Relaxed point defects in Ga3FeNi8 (Immm)

Each is one defect in a periodic cell, named by the atoms that it adds and removes. Nearby atoms may have rearranged, and its site needn't be the most stable one. Unless it was free, the lattice is the bulk crystal's, which may come from another functional.

One interstitial H atom (Fe4Ga12HNi32, net moment 0.1 μB), relaxed in r2SCAN with the lattice free:
49
Lattice="0 7.3266 0 -0.0046 -18.3165 -6.7516 -10.9688 18.3165 -0.0073" pbc="T T T"
Ga -7.438 -3.671 -6.755
Ga -7.438 -0.016 -6.755
Ni -1.783 -12.833 -6.745
Ga -3.546 -11.002 -6.742
Ni -1.778 -9.17 -6.749
Ga -3.546 -7.338 -6.742
Fe -5.494 -5.507 -6.747
Fe -5.484 -1.843 -6.737
H -9.158 1.82 -5.284
Ni -3.689 -5.507 -5.106
Ni -5.499 -3.678 -5.148
Ni -3.685 -1.843 -5.103
Ni -5.499 -0.008 -5.148
Ni -7.31 1.82 -5.1
Ni -7.304 5.483 -5.106
Ni -0.009 -12.833 -4.968
Ni -0.021 -9.17 -4.968
Ni -1.814 -7.338 -5.015
Ni -1.814 -3.675 -5.015
Ni -9.169 3.648 -5.011
Ni -9.169 7.318 -5.011
Fe -0.02 -7.335 -3.364
Ga -1.971 -5.507 -3.377
Fe -0.02 -3.678 -3.364
Ga -1.966 -1.843 -3.374
Ni -3.729 -0.011 -3.373
Ga -5.491 1.82 -3.375
Ni -7.25 3.652 -3.363
Ni -3.729 3.651 -3.373
Ga -5.488 5.483 -3.376
Ni -7.25 7.315 -3.363
Ga -9.025 12.81 -3.378
Ga -9.013 9.147 -3.251
Ni -0.029 -1.843 -1.77
Ni -0.033 1.82 -1.788
Ni -1.826 -0.012 -1.728
Ni -1.826 3.652 -1.728
Ni -9.17 10.988 -1.733
Ni -7.283 12.81 -1.65
Ni -9.17 14.632 -1.733
Ni -3.684 1.82 -1.637
Ni -3.684 5.483 -1.637
Ni -5.481 7.315 -1.591
Ni -7.266 9.147 -1.62
Ni -5.481 10.978 -1.591
Ni -9.217 20.136 -0.096
Ga -0.015 3.66 -0.001
Ga -0.015 7.307 -0.001
Ni -9.21 16.473 -0.007
